Relaxed structures from a DFT study of B on C's site in SiC (P63mc)

They can include metastable forms and reference structures, such as a clean host or a free molecule. Learned potentials proposed many of the starting structures, and made any amorphous part.

A periodic cell (BC47Si48, net moment 1 μB), relaxed in DD-RSH-CAM:
96
Lattice="0 0 10.0772 9.2335 5.3309 0 0 10.6619 0" pbc="T T T"
Si 4.617 2.666 0.001
Si 4.616 7.996 -0.001
C 1.557 2.682 1.885
C 4.613 2.665 1.889
C 0 5.332 1.888
C 3.066 5.337 1.886
C 6.112 5.33 1.888
C 1.532 7.998 1.886
C 4.617 7.996 1.889
C 7.696 7.984 1.883
C 6.159 10.649 1.885
C 3.111 10.665 1.889
C 7.671 13.296 1.887
B 9.203 15.953 1.859
Si 4.598 4.442 2.52
Si 7.632 4.417 2.541
Si 1.539 4.457 2.519
Si 3.081 7.111 2.522
Si 6.154 7.098 2.522
Si 4.632 9.768 2.521
Si 7.699 9.779 2.521
Si 3.085 12.438 2.524
Si 6.145 12.425 2.521
Si 9.222 12.449 2.523
Si 0.032 1.835 2.556
Si 1.6 9.786 2.56
C 0.005 1.791 4.428
C 1.537 4.447 4.411
C 4.606 4.44 4.414
C 7.669 4.431 4.438
C 3.077 7.106 4.413
C 6.155 7.104 4.416
C 1.557 9.769 4.439
C 4.621 9.768 4.415
C 7.695 9.774 4.411
C 3.078 12.437 4.418
C 6.148 12.433 4.414
C 9.229 12.443 4.417
Si 1.546 2.673 5.044
Si 4.615 2.665 5.041
Si -0.001 5.334 5.038
Si 3.075 5.331 5.041
Si 6.144 5.325 5.045
Si 1.541 7.992 5.043
Si 4.617 7.993 5.039
Si 7.69 7.999 5.039
Si 3.088 10.66 5.048
Si 6.155 10.66 5.039
Si 7.683 13.323 5.043
Si 9.226 15.986 5.025
C 1.541 2.671 6.923
C 4.615 2.665 6.929
C 3.074 5.33 6.929
C 6.144 5.33 6.925
C 9.232 5.331 6.915
C 1.541 7.992 6.924
C 4.615 7.996 6.927
C 7.692 8.001 6.919
C 3.086 10.662 6.926
C 6.155 10.66 6.927
C 9.232 10.661 6.925
C 7.688 13.321 6.925
Si 1.546 0.892 7.543
Si 7.685 6.222 7.539
Si 9.231 14.208 7.541
Si 0 3.554 7.554
Si 3.079 3.555 7.561
Si 6.155 3.554 7.558
Si 1.537 6.219 7.56
Si 4.613 6.22 7.56
Si 3.078 8.886 7.557
Si 6.154 8.884 7.558
Si 7.694 11.549 7.559
Si 4.619 11.551 7.562
C 1.553 0.897 9.421
C 7.677 6.227 9.416
C 9.231 14.2 9.42
C 0.001 3.555 9.45
C 3.079 3.557 9.455
C 6.155 3.555 9.453
C 1.537 6.222 9.454
C 4.613 6.221 9.453
C 3.078 8.886 9.453
C 6.156 8.884 9.453
C 7.693 11.549 9.452
C 4.62 11.552 9.455
Si 9.229 5.336 10.012
Si 1.538 2.661 10.068
Si 3.074 5.334 10.076
Si 6.154 5.332 10.075
Si 1.532 8.005 10.072
Si 7.697 7.988 10.066
Si 3.075 10.664 10.073
Si 6.156 10.659 10.075
Si 9.231 10.663 10.074
Si 7.694 13.329 10.076

A periodic cell (BC47Si48, charge +1), relaxed in DD-RSH-CAM:
96
Lattice="0 0 10.0772 9.2335 5.3309 0 0 10.6619 0" pbc="T T T"
Si 4.616 2.67 0.002
B 9.148 5.306 1.827
C 1.566 2.696 1.891
C 4.613 2.669 1.892
C 6.109 5.329 1.885
C 3.057 5.355 1.885
C 1.501 8.037 1.879
C 4.617 8 1.89
C 7.704 7.955 1.88
C 6.153 10.637 1.886
C 3.099 10.68 1.888
C 9.231 10.667 1.891
C 7.661 13.287 1.887
Si 3.094 1.794 2.536
Si 4.598 4.447 2.529
Si 1.54 4.472 2.531
Si 3.089 7.125 2.534
Si 6.159 7.088 2.533
Si 4.635 9.764 2.532
Si 7.711 9.777 2.534
Si 6.143 12.422 2.529
Si 9.213 12.451 2.531
Si 0.08 1.85 2.594
Si 1.637 9.8 2.595
Si 7.623 15.053 2.557
C 0.01 1.801 4.445
C 3.075 1.784 4.424
C 4.604 4.443 4.417
C 7.668 4.428 4.445
C 1.535 4.452 4.417
C 3.077 7.114 4.414
C 6.155 7.105 4.419
C 1.556 9.78 4.442
C 4.615 9.773 4.417
C 7.694 9.777 4.415
C 6.146 12.434 4.417
C 9.228 12.445 4.418
Si 3.073 5.333 5.047
Si 9.215 5.329 5.038
Si 1.536 7.989 5.048
Si 4.617 7.999 5.048
Si 6.15 10.663 5.049
Si 9.23 10.667 5.049
Si 1.549 2.682 5.064
Si 4.614 2.668 5.051
Si 6.14 5.325 5.051
Si 7.683 8.005 5.05
Si 3.091 10.675 5.062
Si 7.679 13.318 5.053
C 1.543 2.678 6.936
C 4.613 2.669 6.935
C 3.074 5.337 6.932
C 6.141 5.33 6.927
C 9.23 5.332 6.918
C 1.541 7.997 6.923
C 4.614 7.998 6.931
C 7.692 8.003 6.926
C 3.084 10.666 6.934
C 6.153 10.66 6.933
C 9.231 10.664 6.932
C 7.684 13.319 6.928
Si 1.545 0.898 7.542
Si 7.68 6.222 7.534
Si 9.226 14.205 7.533
Si -0.001 3.558 7.561
Si 3.08 3.562 7.57
Si 6.153 3.554 7.562
Si 1.536 6.222 7.562
Si 4.612 6.223 7.564
Si 3.078 8.889 7.558
Si 6.154 8.885 7.562
Si 7.691 11.548 7.564
Si 4.62 11.556 7.567
C 1.553 0.901 9.42
C 7.673 6.227 9.412
C 9.227 14.196 9.41
C 0.001 3.558 9.459
C 3.077 3.562 9.464
C 6.154 3.555 9.456
C 1.535 6.228 9.459
C 4.615 6.222 9.457
C 3.08 8.89 9.455
C 6.158 8.882 9.458
C 7.691 11.55 9.458
C 4.619 11.553 9.462
Si 0 -0.001 9.978
Si 1.538 2.666 10.07
Si 3.075 5.342 10.073
Si 6.155 5.33 10.073
Si 1.532 8.014 10.058
Si 4.618 7.995 10.075
Si 7.702 7.985 10.06
Si 3.074 10.668 10.066
Si 6.156 10.658 10.073
Si 9.23 10.669 10.076
Si 7.691 13.33 10.073
